Relaxed structures from a DFT study of the reaction O-H* + HfCl4 → O-HfCl3* + HCl (first ligand exchange) on α-quartz SiO2(10-10) with 7.6 vicinal silanols per nm²

They can include metastable forms and reference structures, such as a clean host or a free molecule. Learned potentials proposed many of the starting structures, and made any amorphous part.

A slab (H20O70Si30), relaxed in r2SCAN+rVV10 with the first 50 atoms held:
120
Lattice="11.1211 0 0 0.9374 11.7659 0 0 0 27.5" pbc="T T F"
O 2.27 1.44 6
O 9.13 3.794 6
O 4.869 6.147 6
O 11.729 8.5 6
O 7.468 10.853 6
H 9.507 0.821 6.15
H 1.326 1.627 6.058
H 5.245 3.174 6.15
H 8.186 3.98 6.058
H 0.985 5.527 6.15
H 3.925 6.333 6.058
H 7.845 7.88 6.15
H 10.785 8.686 6.058
H 3.584 10.234 6.15
H 6.524 11.04 6.058
O 10.154 1.363 6.607
O 5.893 3.716 6.607
O 1.633 6.069 6.607
O 8.493 8.422 6.607
O 4.232 10.776 6.607
Si 2.844 0.477 7.166
Si 9.704 2.83 7.166
Si 5.443 5.183 7.166
Si 1.182 7.536 7.166
Si 8.042 9.889 7.166
O 4.239 1.069 7.729
O 11.099 3.422 7.729
O 6.838 5.776 7.729
O 2.577 8.129 7.729
O 9.437 10.482 7.729
O 1.736 0.404 8.335
O 8.596 2.757 8.335
O 4.335 5.111 8.335
O 11.195 7.464 8.335
O 6.935 9.817 8.335
O 6.589 1.14 8.897
O 2.328 3.493 8.897
O 9.188 5.846 8.897
O 4.928 8.199 8.897
O 11.788 10.553 8.897
Si 5.005 1.33 9.123
Si 0.744 3.684 9.123
Si 7.604 6.037 9.123
Si 3.343 8.39 9.123
Si 10.203 10.743 9.123
Si 8.002 1.723 9.425
Si 3.741 4.076 9.425
Si 10.601 6.429 9.425
Si 6.34 8.782 9.425
Si 2.079 11.135 9.425
O 9.005 0.482 9.652
O 4.744 2.836 9.652
O 0.484 5.189 9.652
O 7.343 7.542 9.652
O 3.082 9.895 9.652
O 4.449 0.283 10.217
O 11.308 2.636 10.217
O 7.047 4.99 10.218
O 2.788 7.343 10.219
O 9.647 9.696 10.218
O 0.942 0.155 10.817
O 7.802 2.509 10.817
O 3.542 4.862 10.817
O 10.401 7.215 10.817
O 6.14 9.568 10.817
Si 0.598 1.623 11.402
Si 7.459 3.976 11.401
Si 3.2 6.329 11.402
Si 10.058 8.682 11.402
Si 5.796 11.036 11.402
O 1.916 2.198 12.145
O 8.78 4.55 12.144
O 4.521 6.902 12.144
O 11.377 9.255 12.147
O 7.115 11.61 12.147
O 10.456 1.497 12.397
O 6.198 3.851 12.4
O 1.938 6.204 12.4
O 8.794 8.557 12.397
O 4.532 10.91 12.396
O 4.271 2.294 13.384
O 11.133 4.646 13.386
O 6.871 7 13.393
O 2.609 9.354 13.391
O 9.468 11.708 13.39
Si 6.944 0.195 13.524
Si 2.685 2.548 13.521
Si 9.547 4.902 13.52
Si 5.284 7.255 13.523
Si 1.022 9.607 13.524
Si 9.984 0.611 13.672
Si 5.723 2.965 13.672
Si 1.464 5.317 13.672
Si 8.325 7.671 13.672
Si 4.063 10.025 13.671
O 6.761 1.751 13.896
O 2.502 4.103 13.895
O 9.364 6.458 13.89
O 5.102 8.811 13.891
O 11.96 11.163 13.894
O 2.132 1.596 14.73
O 8.991 3.952 14.73
O 4.726 6.307 14.731
O 11.589 8.657 14.733
O 7.327 11.009 14.733
H 2.826 0.031 15.015
O 10.116 1.504 15.01
H 1.199 1.658 14.991
H 9.684 2.383 15.017
O 5.848 3.857 15.011
H 8.06 4.017 14.992
H 5.417 4.735 15.017
O 1.592 6.21 15.011
H 3.793 6.37 14.99
H 1.16 7.09 15.015
O 8.461 8.564 15.01
H 10.655 8.718 14.991
H 8.027 9.442 15.018
O 4.196 10.917 15.009
H 6.394 11.07 14.991

A slab (Cl4H20HfO70Si30), relaxed in r2SCAN+rVV10 with the first 50 atoms held:
125
Lattice="11.1211 0 0 0.9374 11.7659 0 0 0 27.5" pbc="T T F"
O 2.27 1.44 6
O 9.13 3.794 6
O 4.869 6.147 6
O 11.729 8.5 6
O 7.468 10.853 6
H 9.507 0.821 6.15
H 1.326 1.627 6.058
H 5.245 3.174 6.15
H 8.186 3.98 6.058
H 0.985 5.527 6.15
H 3.925 6.333 6.058
H 7.845 7.88 6.15
H 10.785 8.686 6.058
H 3.584 10.234 6.15
H 6.524 11.04 6.058
O 10.154 1.363 6.607
O 5.893 3.716 6.607
O 1.633 6.069 6.607
O 8.493 8.422 6.607
O 4.232 10.776 6.607
Si 2.844 0.477 7.166
Si 9.704 2.83 7.166
Si 5.443 5.183 7.166
Si 1.182 7.536 7.166
Si 8.042 9.889 7.166
O 4.239 1.069 7.729
O 11.099 3.422 7.729
O 6.838 5.776 7.729
O 2.577 8.129 7.729
O 9.437 10.482 7.729
O 1.736 0.404 8.335
O 8.596 2.757 8.335
O 4.335 5.111 8.335
O 11.195 7.464 8.335
O 6.935 9.817 8.335
O 6.589 1.14 8.897
O 2.328 3.493 8.897
O 9.188 5.846 8.897
O 4.928 8.199 8.897
O 11.788 10.553 8.897
Si 5.005 1.33 9.123
Si 0.744 3.684 9.123
Si 7.604 6.037 9.123
Si 3.343 8.39 9.123
Si 10.203 10.743 9.123
Si 8.002 1.723 9.425
Si 3.741 4.076 9.425
Si 10.601 6.429 9.425
Si 6.34 8.782 9.425
Si 2.079 11.135 9.425
O 9.007 0.482 9.651
O 4.745 2.836 9.65
O 0.483 5.188 9.653
O 7.342 7.542 9.655
O 3.082 9.895 9.653
O 4.444 0.287 10.229
O 11.316 2.628 10.21
O 7.055 4.986 10.217
O 2.795 7.343 10.223
O 9.627 9.689 10.199
O 0.957 0.154 10.821
O 7.809 2.505 10.819
O 3.557 4.866 10.818
O 10.394 7.214 10.815
O 6.114 9.566 10.819
Si 0.67 1.641 11.388
Si 7.504 3.983 11.396
Si 3.226 6.336 11.407
Si 10.046 8.685 11.386
Si 5.822 11.043 11.408
O 2.038 2.22 12.04
O 8.851 4.55 12.091
O 4.556 6.918 12.131
O 11.37 9.271 12.103
O 7.178 11.604 12.083
O 6.28 3.878 12.438
O 1.982 6.206 12.424
O 8.797 8.567 12.397
O 10.598 1.565 12.462
O 4.61 10.942 12.487
O 2.615 9.309 13.249
O 9.561 11.724 13.192
O 4.355 2.304 13.335
Si 7.047 0.184 13.437
Si 2.772 2.554 13.439
O 11.176 4.635 13.37
O 6.896 7.016 13.393
Si 9.59 4.89 13.488
Si 5.307 7.235 13.527
Si 1.037 9.591 13.47
Si 10.043 0.607 13.645
Si 4.038 9.966 13.642
Si 5.807 2.948 13.679
Si 1.502 5.303 13.683
Si 8.359 7.663 13.671
O 6.832 1.719 13.873
O 2.532 4.073 13.889
O 9.394 6.444 13.858
O 5.079 8.784 13.938
O 12.008 11.146 13.866
O 2.212 1.532 14.6
O 7.468 10.964 14.629
O 9.013 3.936 14.682
O 4.769 6.231 14.693
O 11.634 8.633 14.681
H 2.685 0.074 14.82
O 10.03 1.438 15.021
H 1.345 1.667 15.01
H 9.631 2.331 15.006
O 5.92 3.803 15.041
H 8.093 4.034 14.976
O 1.612 6.165 15.039
H 1.214 7.058 15.046
O 8.522 8.542 15.015
H 10.713 8.705 14.982
H 8.121 9.438 14.995
O 3.883 10.88 15.009
H 5.482 4.679 15.053
H 3.891 6.38 15.077
H 6.966 11.35 15.371
Cl 3.584 8.404 16.821
Cl 4.888 0.261 17.045
Cl 0.947 0.104 17.258
Hf 3.87 10.679 17.295
Cl 4.128 10.429 19.583

A slab (Cl4H20HfO70Si30), relaxed in r2SCAN+rVV10 with the first 50 atoms held:
125
Lattice="11.1211 0 0 0.9374 11.7659 0 0 0 27.5" pbc="T T F"
O 2.27 1.44 6
O 9.13 3.794 6
O 4.869 6.147 6
O 11.729 8.5 6
O 7.468 10.853 6
H 9.507 0.821 6.15
H 1.326 1.627 6.058
H 5.245 3.174 6.15
H 8.186 3.98 6.058
H 0.985 5.527 6.15
H 3.925 6.333 6.058
H 7.845 7.88 6.15
H 10.785 8.686 6.058
H 3.584 10.234 6.15
H 6.524 11.04 6.058
O 10.154 1.363 6.607
O 5.893 3.716 6.607
O 1.633 6.069 6.607
O 8.493 8.422 6.607
O 4.232 10.776 6.607
Si 2.844 0.477 7.166
Si 9.704 2.83 7.166
Si 5.443 5.183 7.166
Si 1.182 7.536 7.166
Si 8.042 9.889 7.166
O 4.239 1.069 7.729
O 11.099 3.422 7.729
O 6.838 5.776 7.729
O 2.577 8.129 7.729
O 9.437 10.482 7.729
O 1.736 0.404 8.335
O 8.596 2.757 8.335
O 4.335 5.111 8.335
O 11.195 7.464 8.335
O 6.935 9.817 8.335
O 6.589 1.14 8.897
O 2.328 3.493 8.897
O 9.188 5.846 8.897
O 4.928 8.199 8.897
O 11.788 10.553 8.897
Si 5.005 1.33 9.123
Si 0.744 3.684 9.123
Si 7.604 6.037 9.123
Si 3.343 8.39 9.123
Si 10.203 10.743 9.123
Si 8.002 1.723 9.425
Si 3.741 4.076 9.425
Si 10.601 6.429 9.425
Si 6.34 8.782 9.425
Si 2.079 11.135 9.425
O 0.485 5.19 9.649
O 9.005 0.482 9.652
O 4.744 2.836 9.656
O 7.345 7.542 9.655
O 3.081 9.894 9.65
O 4.433 0.276 10.203
O 0.214 2.644 10.244
O 7.015 4.977 10.185
O 2.803 7.349 10.238
O 9.655 9.687 10.207
O 0.955 0.161 10.819
O 7.802 2.506 10.816
O 3.523 4.86 10.821
O 10.421 7.214 10.82
O 6.13 9.562 10.817
Si 0.646 1.63 11.427
Si 7.468 3.986 11.37
Si 3.243 6.337 11.413
Si 10.127 8.7 11.386
Si 5.8 11.038 11.388
O 8.808 4.601 12.032
O 1.991 2.194 12.142
O 4.594 6.873 12.118
O 11.488 9.27 12.057
O 7.136 11.618 12.083
O 6.252 3.878 12.417
O 8.92 8.615 12.444
O 4.567 10.925 12.42
O 10.548 1.51 12.474
O 2.008 6.245 12.469
O 11.141 4.596 13.223
O 9.51 11.663 13.226
O 6.971 7.039 13.263
Si 7.002 0.166 13.447
O 4.328 2.346 13.364
Si 9.56 4.88 13.428
O 2.667 9.351 13.373
Si 2.741 2.546 13.529
Si 5.386 7.254 13.474
Si 1.082 9.596 13.469
Si 1.435 5.258 13.604
Si 9.987 0.575 13.679
Si 5.8 2.955 13.671
Si 8.413 7.666 13.652
Si 4.118 10.014 13.686
O 9.436 6.431 13.849
O 6.809 1.713 13.85
O 2.497 4.102 13.932
O 5.161 8.797 13.873
O 11.944 11.108 13.926
O 8.977 3.916 14.6
O 11.623 8.551 14.609
O 2.198 1.587 14.727
O 4.868 6.289 14.683
O 7.416 10.958 14.653
H 8.064 4.026 14.915
H 1.044 7.141 14.855
H 10.712 8.667 14.931
H 9.577 2.303 15.032
O 5.97 3.822 15.022
H 5.537 4.699 15.049
O 1.306 6.163 14.996
O 8.517 8.503 15.03
H 8.109 9.393 15.03
O 4.243 10.888 15.032
H 6.511 11.061 14.984
O 9.897 1.382 15.056
H 3.8 11.761 15.054
H 1.595 1.986 15.375
H 4.442 6.749 15.434
Cl 0.57 3.699 16.575
Cl 3.084 7.744 16.762
Hf 1.909 5.64 17.033
Cl 3.809 4.447 17.591
Cl 0.713 6.321 18.876

A slab (Cl4H20HfO70Si30), relaxed in r2SCAN+rVV10 with the first 50 atoms held:
125
Lattice="11.1211 0 0 0.9374 11.7659 0 0 0 27.5" pbc="T T F"
O 2.27 1.44 6
O 9.13 3.794 6
O 4.869 6.147 6
O 11.729 8.5 6
O 7.468 10.853 6
H 1.326 1.627 6.058
H 8.186 3.98 6.058
H 3.925 6.333 6.058
H 10.785 8.686 6.058
H 6.524 11.04 6.058
H 9.506 0.821 6.15
H 5.246 3.174 6.15
H 0.985 5.527 6.15
H 7.845 7.88 6.15
H 3.584 10.234 6.15
O 10.154 1.363 6.607
O 5.894 3.716 6.607
O 1.632 6.069 6.607
O 8.493 8.422 6.607
O 4.232 10.776 6.607
Si 2.844 0.477 7.166
Si 9.704 2.83 7.166
Si 5.443 5.183 7.166
Si 1.182 7.536 7.166
Si 8.042 9.89 7.166
O 4.239 1.069 7.729
O 11.099 3.422 7.729
O 6.838 5.776 7.729
O 2.577 8.129 7.729
O 9.437 10.482 7.729
O 1.736 0.404 8.334
O 8.596 2.757 8.334
O 4.335 5.11 8.334
O 11.196 7.464 8.334
O 6.935 9.817 8.334
O 6.589 1.14 8.897
O 2.328 3.493 8.897
O 9.188 5.846 8.897
O 4.928 8.199 8.897
O 11.788 10.552 8.897
Si 5.005 1.33 9.123
Si 0.744 3.684 9.123
Si 7.604 6.037 9.123
Si 3.343 8.39 9.123
Si 10.203 10.743 9.123
Si 8.002 1.723 9.425
Si 3.741 4.076 9.425
Si 10.601 6.429 9.425
Si 6.34 8.782 9.425
Si 2.079 11.135 9.425
O 9.006 0.482 9.652
O 4.744 2.835 9.651
O 0.483 5.188 9.653
O 7.343 7.542 9.655
O 3.083 9.895 9.653
O 4.445 0.287 10.23
O 11.316 2.629 10.211
O 7.052 4.985 10.215
O 2.796 7.343 10.225
O 9.628 9.688 10.199
O 0.957 0.154 10.82
O 7.808 2.504 10.818
O 3.556 4.865 10.819
O 10.397 7.213 10.815
O 6.115 9.566 10.819
Si 0.671 1.641 11.389
Si 7.508 3.985 11.394
Si 3.234 6.337 11.408
Si 10.06 8.688 11.384
Si 5.829 11.044 11.407
O 2.041 2.217 12.04
O 8.859 4.555 12.075
O 4.571 6.918 12.119
O 11.393 9.276 12.083
O 7.189 11.604 12.074
O 6.293 3.883 12.447
O 2.003 6.213 12.44
O 8.823 8.576 12.41
O 10.601 1.565 12.464
O 4.624 10.945 12.493
O 2.629 9.309 13.245
O 9.568 11.719 13.192
O 4.364 2.304 13.319
O 11.186 4.628 13.338
Si 7.054 0.179 13.432
Si 2.781 2.55 13.435
O 6.913 7.016 13.367
Si 9.603 4.886 13.472
Si 5.326 7.233 13.513
Si 1.05 9.59 13.458
Si 10.05 0.603 13.645
Si 4.051 9.963 13.642
Si 5.814 2.945 13.678
Si 1.506 5.296 13.684
Si 8.373 7.659 13.67
O 6.836 1.713 13.873
O 2.533 4.066 13.894
O 9.404 6.436 13.858
O 5.092 8.779 13.935
O 0.897 11.143 13.862
O 2.235 1.522 14.598
O 7.471 10.954 14.617
O 9.03 3.924 14.663
O 4.792 6.227 14.68
O 11.637 8.628 14.661
H 2.704 0.067 14.827
O 10.033 1.429 15.024
H 1.376 1.658 15.023
H 9.641 2.325 15.004
O 5.915 3.792 15.045
H 8.118 4.034 14.972
H 5.485 4.672 15.05
O 1.576 6.143 15.048
H 1.192 7.042 15.047
O 8.514 8.527 15.022
H 10.723 8.715 14.974
H 8.119 9.425 14.993
O 3.895 10.871 15.014
H 3.95 6.42 15.116
H 6.974 11.331 15.367
Cl 3.498 8.374 16.771
Cl 4.917 0.154 17.096
Cl 0.977 0.128 17.262
Hf 3.856 10.632 17.292
Cl 4.075 10.32 19.576

A slab (Cl3H19HfO70Si30), relaxed in r2SCAN+rVV10 with the first 50 atoms held:
123
Lattice="11.1211 0 0 0.9374 11.7659 0 0 0 27.5" pbc="T T F"
O 2.27 1.44 6
O 9.13 3.794 6
O 4.869 6.147 6
O 11.729 8.5 6
O 7.468 10.853 6
H 9.507 0.821 6.15
H 1.326 1.627 6.058
H 5.245 3.174 6.15
H 8.186 3.98 6.058
H 0.985 5.527 6.15
H 3.925 6.333 6.058
H 7.845 7.88 6.15
H 10.785 8.686 6.058
H 3.584 10.234 6.15
H 6.524 11.04 6.058
O 10.154 1.363 6.607
O 5.893 3.716 6.607
O 1.633 6.069 6.607
O 8.493 8.422 6.607
O 4.232 10.776 6.607
Si 2.844 0.477 7.166
Si 9.704 2.83 7.166
Si 5.443 5.183 7.166
Si 1.182 7.536 7.166
Si 8.042 9.889 7.166
O 4.239 1.069 7.729
O 11.099 3.422 7.729
O 6.838 5.776 7.729
O 2.577 8.129 7.729
O 9.437 10.482 7.729
O 1.736 0.404 8.335
O 8.596 2.757 8.335
O 4.335 5.111 8.335
O 11.195 7.464 8.335
O 6.935 9.817 8.335
O 6.589 1.14 8.897
O 2.328 3.493 8.897
O 9.188 5.846 8.897
O 4.928 8.199 8.897
O 11.788 10.553 8.897
Si 5.005 1.33 9.123
Si 0.744 3.684 9.123
Si 7.604 6.037 9.123
Si 3.343 8.39 9.123
Si 10.203 10.743 9.123
Si 8.002 1.723 9.425
Si 3.741 4.076 9.425
Si 10.601 6.429 9.425
Si 6.34 8.782 9.425
Si 2.079 11.135 9.425
O 4.743 2.836 9.65
O 9.009 0.484 9.65
O 0.48 5.188 9.651
O 7.344 7.542 9.652
O 3.083 9.896 9.65
O 4.468 0.291 10.24
O 0.241 2.646 10.249
O 7.042 4.99 10.215
O 2.783 7.34 10.212
O 9.606 9.69 10.19
O 0.963 0.155 10.82
O 7.803 2.511 10.815
O 3.523 4.857 10.817
O 10.383 7.216 10.814
O 6.127 9.566 10.818
Si 0.611 1.61 11.424
Si 7.432 3.972 11.401
Si 3.174 6.325 11.4
Si 10.001 8.681 11.381
Si 5.812 11.033 11.419
O 11.299 9.294 12.119
O 8.728 4.55 12.18
O 4.487 6.882 12.161
O 7.149 11.57 12.162
O 1.895 2.113 12.283
O 10.423 1.492 12.351
O 6.138 3.821 12.355
O 1.892 6.208 12.373
O 8.737 8.544 12.371
O 4.563 10.932 12.436
O 2.566 9.303 13.204
O 11.098 4.662 13.394
O 6.83 7.005 13.4
O 9.485 11.715 13.385
Si 6.964 0.215 13.526
O 4.261 2.319 13.504
Si 9.51 4.915 13.545
Si 5.243 7.249 13.539
Si 1.005 9.619 13.458
Si 9.999 0.62 13.647
Si 2.678 2.576 13.61
Si 3.981 9.992 13.617
Si 5.736 2.988 13.687
Si 1.426 5.346 13.662
Si 8.282 7.681 13.667
O 6.785 1.776 13.875
O 2.479 4.142 13.885
O 9.328 6.475 13.899
O 5.031 8.803 13.898
O 11.988 11.178 13.852
O 11.601 8.685 14.695
O 7.298 11.076 14.748
O 8.975 3.969 14.763
O 4.708 6.293 14.751
O 2.088 1.747 14.93
O 3.784 10.864 14.941
O 10.16 1.545 14.96
H 9.694 2.408 14.986
O 5.969 3.929 14.976
H 8.037 4.022 15.016
H 5.495 4.788 15.015
O 1.565 6.241 14.995
H 3.782 6.354 15.034
H 1.143 7.126 15
O 8.411 8.597 14.988
H 10.684 8.775 14.994
H 7.951 9.459 15.013
H 1.119 1.813 15.071
H 6.98 11.565 15.521
Hf 2.848 0.16 16.531
Cl 4.792 1.478 16.726
Cl 0.844 0.771 17.564
Cl 4.438 10.221 17.979

A slab (Cl3H19HfO70Si30), relaxed in r2SCAN+rVV10 with the first 50 atoms held:
123
Lattice="11.1211 0 0 0.9374 11.7659 0 0 0 27.5" pbc="T T F"
O 2.27 1.44 6
O 9.13 3.794 6
O 4.869 6.147 6
O 11.729 8.5 6
O 7.468 10.853 6
H 9.507 0.821 6.15
H 1.326 1.627 6.058
H 5.245 3.174 6.15
H 8.186 3.98 6.058
H 0.985 5.527 6.15
H 3.925 6.333 6.058
H 7.845 7.88 6.15
H 10.785 8.686 6.058
H 3.584 10.234 6.15
H 6.524 11.04 6.058
O 10.154 1.363 6.607
O 5.893 3.716 6.607
O 1.633 6.069 6.607
O 8.493 8.422 6.607
O 4.232 10.776 6.607
Si 2.844 0.477 7.166
Si 9.704 2.83 7.166
Si 5.443 5.183 7.166
Si 1.182 7.536 7.166
Si 8.042 9.889 7.166
O 4.239 1.069 7.729
O 11.099 3.422 7.729
O 6.838 5.776 7.729
O 2.577 8.129 7.729
O 9.437 10.482 7.729
O 1.736 0.404 8.335
O 8.596 2.757 8.335
O 4.335 5.111 8.335
O 11.195 7.464 8.335
O 6.935 9.817 8.335
O 6.589 1.14 8.897
O 2.328 3.493 8.897
O 9.188 5.846 8.897
O 4.928 8.199 8.897
O 11.788 10.553 8.897
Si 5.005 1.33 9.123
Si 0.744 3.684 9.123
Si 7.604 6.037 9.123
Si 3.343 8.39 9.123
Si 10.203 10.743 9.123
Si 8.002 1.723 9.425
Si 3.741 4.076 9.425
Si 10.601 6.429 9.425
Si 6.34 8.782 9.425
Si 2.079 11.135 9.425
O 7.346 7.543 9.645
O 9.002 0.483 9.656
O 4.745 2.836 9.654
O 0.483 5.187 9.652
O 3.084 9.896 9.653
O 4.459 0.283 10.221
O 11.286 2.629 10.2
O 7.063 4.997 10.243
O 2.765 7.33 10.196
O 9.68 9.694 10.225
O 0.934 0.154 10.815
O 7.773 2.51 10.821
O 3.538 4.854 10.821
O 10.421 7.216 10.821
O 6.155 9.565 10.816
Si 0.586 1.624 11.386
Si 7.536 3.996 11.416
Si 3.277 6.354 11.374
Si 10.166 8.705 11.401
Si 5.828 11.035 11.397
O 4.681 6.953 11.913
O 1.916 2.212 12.091
O 8.915 4.529 12.064
O 11.535 9.257 12.07
O 7.171 11.591 12.115
O 10.469 1.5 12.412
O 4.589 10.916 12.419
O 6.362 3.93 12.547
O 2.138 6.283 12.51
O 8.973 8.653 12.477
O 4.326 2.275 13.143
O 11.273 4.667 13.205
O 7.028 7.018 13.161
Si 5.433 7.22 13.317
Si 2.749 2.523 13.427
Si 9.697 4.909 13.426
O 2.704 9.353 13.419
O 9.511 11.677 13.384
Si 6.986 0.128 13.509
Si 1.115 9.593 13.493
Si 5.745 2.89 13.601
Si 8.434 7.664 13.639
Si 10.024 0.586 13.678
Si 1.576 5.308 13.678
Si 4.178 9.968 13.673
O 9.476 6.447 13.839
O 5.218 8.746 13.799
O 6.757 1.683 13.901
O 2.58 4.055 13.884
O 0.887 11.143 13.875
O 4.842 6.189 14.404
O 2.314 1.518 14.642
O 9.137 3.959 14.639
O 11.657 8.618 14.667
O 7.363 10.94 14.707
H 6.418 10.965 14.944
O 10.124 1.467 15.024
H 1.437 1.624 15.036
H 9.738 2.366 14.997
O 8.442 8.462 15.04
H 10.744 8.715 14.971
H 8.027 9.347 15.047
O 4.394 10.834 15.027
H 3.97 11.715 15.029
O 5.552 3.633 15.08
O 1.523 6.074 15.088
H 1.206 6.996 15.087
H 8.638 4.401 15.342
H 5.426 2.973 15.778
Hf 4.941 5.589 16.228
Cl 7.209 5.582 16.869
Cl 3.635 3.95 17.329
Cl 4.23 7.532 17.281

A slab (Cl3H19HfO70Si30), relaxed in r2SCAN+rVV10 with the first 50 atoms held:
123
Lattice="11.1211 0 0 0.9374 11.7659 0 0 0 27.5" pbc="T T F"
O 2.27 1.44 6
O 9.13 3.794 6
O 4.869 6.147 6
O 11.729 8.5 6
O 7.468 10.853 6
H 1.326 1.627 6.058
H 8.186 3.98 6.058
H 3.925 6.333 6.058
H 10.785 8.686 6.058
H 6.524 11.04 6.058
H 9.506 0.821 6.15
H 5.246 3.174 6.15
H 0.985 5.527 6.15
H 7.845 7.88 6.15
H 3.584 10.234 6.15
O 10.154 1.363 6.607
O 5.894 3.716 6.607
O 1.632 6.069 6.607
O 8.493 8.422 6.607
O 4.232 10.776 6.607
Si 2.844 0.477 7.166
Si 9.704 2.83 7.166
Si 5.443 5.183 7.166
Si 1.182 7.536 7.166
Si 8.042 9.89 7.166
O 4.239 1.069 7.729
O 11.099 3.422 7.729
O 6.838 5.776 7.729
O 2.577 8.129 7.729
O 9.437 10.482 7.729
O 1.736 0.404 8.334
O 8.596 2.757 8.334
O 4.335 5.11 8.334
O 11.196 7.464 8.334
O 6.935 9.817 8.334
O 6.589 1.14 8.897
O 2.328 3.493 8.897
O 9.188 5.846 8.897
O 4.928 8.199 8.897
O 11.788 10.552 8.897
Si 5.005 1.33 9.123
Si 0.744 3.684 9.123
Si 7.604 6.037 9.123
Si 3.343 8.39 9.123
Si 10.203 10.743 9.123
Si 8.002 1.723 9.425
Si 3.741 4.076 9.425
Si 10.601 6.429 9.425
Si 6.34 8.782 9.425
Si 2.079 11.135 9.425
O 7.343 7.542 9.647
O 9.004 0.484 9.652
O 4.748 2.838 9.65
O 0.483 5.188 9.655
O 3.082 9.894 9.655
O 4.434 0.279 10.201
O 11.289 2.636 10.22
O 2.771 7.329 10.191
O 9.673 9.694 10.225
O 7.094 4.999 10.257
O 0.917 0.146 10.815
O 7.794 2.509 10.822
O 3.543 4.857 10.82
O 10.409 7.212 10.82
O 6.141 9.572 10.812
Si 0.577 1.612 11.401
Si 7.565 3.991 11.425
Si 3.292 6.361 11.364
Si 10.107 8.691 11.408
Si 5.797 11.042 11.387
O 4.676 6.949 11.948
O 1.924 2.189 12.085
O 8.959 4.497 12.086
O 11.448 9.229 12.137
O 7.119 11.623 12.11
O 8.86 8.602 12.423
O 4.545 10.935 12.396
O 10.502 1.477 12.47
O 2.099 6.295 12.457
O 6.407 3.941 12.555
O 4.369 2.296 12.972
O 11.279 4.702 13.332
O 6.965 6.981 13.309
O 9.477 11.647 13.269
Si 2.818 2.514 13.367
Si 5.369 7.234 13.39
O 2.672 9.361 13.378
Si 6.97 0.148 13.486
Si 9.682 4.93 13.458
Si 1.082 9.556 13.532
Si 5.737 2.898 13.584
Si 1.625 5.294 13.62
Si 9.967 0.546 13.697
Si 8.388 7.669 13.658
Si 4.138 9.994 13.656
O 2.675 4.079 13.799
O 9.468 6.473 13.841
O 5.198 8.79 13.788
O 6.766 1.705 13.902
O 11.917 11.082 13.963
O 4.651 6.29 14.463
O 2.367 1.597 14.633
O 9.057 4.01 14.666
O 11.737 8.498 14.695
O 7.369 10.952 14.689
O 9.863 1.399 15.049
H 9.546 2.316 14.976
O 5.317 3.622 15
O 8.485 8.498 15.036
H 10.834 8.561 15.039
O 4.311 10.862 15.008
H 6.438 11.005 14.966
H 3.899 11.749 14.995
O 1.815 6.034 15.073
H 8.067 9.383 15.051
H 1.485 6.958 15.151
H 2.319 2.085 15.478
H 8.966 4.451 15.517
H 5.99 3.651 15.7
Hf 3.938 5.482 16.074
Cl 2.692 3.625 17
Cl 5.961 5.246 17.33
Cl 3.319 7.36 17.31

A slab (Cl3H19HfO70Si30), relaxed in r2SCAN+rVV10 with the first 50 atoms held:
123
Lattice="11.1211 0 0 0.9374 11.7659 0 0 0 27.5" pbc="T T F"
O 2.27 1.44 6
O 9.13 3.794 6
O 4.869 6.147 6
O 11.729 8.5 6
O 7.468 10.853 6
H 1.326 1.627 6.058
H 8.186 3.98 6.058
H 3.925 6.333 6.058
H 10.785 8.686 6.058
H 6.524 11.04 6.058
H 9.506 0.821 6.15
H 5.246 3.174 6.15
H 0.985 5.527 6.15
H 7.845 7.88 6.15
H 3.584 10.234 6.15
O 10.154 1.363 6.607
O 5.894 3.716 6.607
O 1.632 6.069 6.607
O 8.493 8.422 6.607
O 4.232 10.776 6.607
Si 2.844 0.477 7.166
Si 9.704 2.83 7.166
Si 5.443 5.183 7.166
Si 1.182 7.536 7.166
Si 8.042 9.89 7.166
O 4.239 1.069 7.729
O 11.099 3.422 7.729
O 6.838 5.776 7.729
O 2.577 8.129 7.729
O 9.437 10.482 7.729
O 1.736 0.404 8.334
O 8.596 2.757 8.334
O 4.335 5.11 8.334
O 11.196 7.464 8.334
O 6.935 9.817 8.334
O 6.589 1.14 8.897
O 2.328 3.493 8.897
O 9.188 5.846 8.897
O 4.928 8.199 8.897
O 11.788 10.552 8.897
Si 5.005 1.33 9.123
Si 0.744 3.684 9.123
Si 7.604 6.037 9.123
Si 3.343 8.39 9.123
Si 10.203 10.743 9.123
Si 8.002 1.723 9.425
Si 3.741 4.076 9.425
Si 10.601 6.429 9.425
Si 6.34 8.782 9.425
Si 2.079 11.135 9.425
O 9.009 0.484 9.65
O 4.743 2.835 9.65
O 0.48 5.188 9.651
O 7.343 7.542 9.652
O 3.083 9.896 9.65
O 4.468 0.291 10.24
O 0.24 2.646 10.249
O 7.043 4.99 10.215
O 2.783 7.34 10.212
O 9.605 9.69 10.189
O 0.964 0.155 10.819
O 7.804 2.511 10.815
O 3.523 4.857 10.817
O 10.383 7.216 10.813
O 6.127 9.566 10.818
Si 0.61 1.61 11.424
Si 7.435 3.972 11.402
Si 3.173 6.325 11.4
Si 9.997 8.68 11.381
Si 5.811 11.033 11.42
O 11.291 9.295 12.123
O 8.733 4.549 12.178
O 4.486 6.883 12.163
O 7.147 11.572 12.164
O 1.893 2.113 12.282
O 10.422 1.489 12.351
O 6.142 3.823 12.357
O 1.89 6.207 12.37
O 8.728 8.54 12.365
O 4.561 10.931 12.436
O 2.561 9.305 13.203
O 11.098 4.665 13.403
O 6.826 7.005 13.41
O 9.482 11.716 13.39
Si 6.96 0.216 13.529
O 4.262 2.318 13.499
Si 9.51 4.917 13.546
Si 5.238 7.249 13.543
Si 1.001 9.618 13.462
Si 9.997 0.62 13.649
Si 2.679 2.576 13.608
Si 3.977 9.992 13.617
Si 5.736 2.989 13.687
Si 1.429 5.346 13.663
Si 8.279 7.682 13.667
O 6.783 1.776 13.879
O 2.481 4.142 13.882
O 9.326 6.477 13.897
O 5.026 8.803 13.901
O 11.984 11.177 13.857
O 11.601 8.681 14.697
O 7.29 11.075 14.749
O 8.97 3.972 14.764
O 4.697 6.295 14.754
O 2.089 1.749 14.928
O 3.78 10.866 14.941
O 10.159 1.55 14.958
H 9.688 2.41 14.985
O 5.962 3.932 14.977
H 8.031 4.027 15.015
H 5.486 4.788 15.015
O 1.579 6.244 14.994
H 3.769 6.355 15.03
H 1.154 7.127 15.003
O 8.417 8.601 14.985
H 10.682 8.766 14.995
H 7.952 9.461 15.012
H 1.122 1.819 15.071
H 6.976 11.564 15.524
Hf 2.847 0.162 16.531
Cl 4.793 1.479 16.722
Cl 0.846 0.78 17.566
Cl 4.439 10.227 17.981
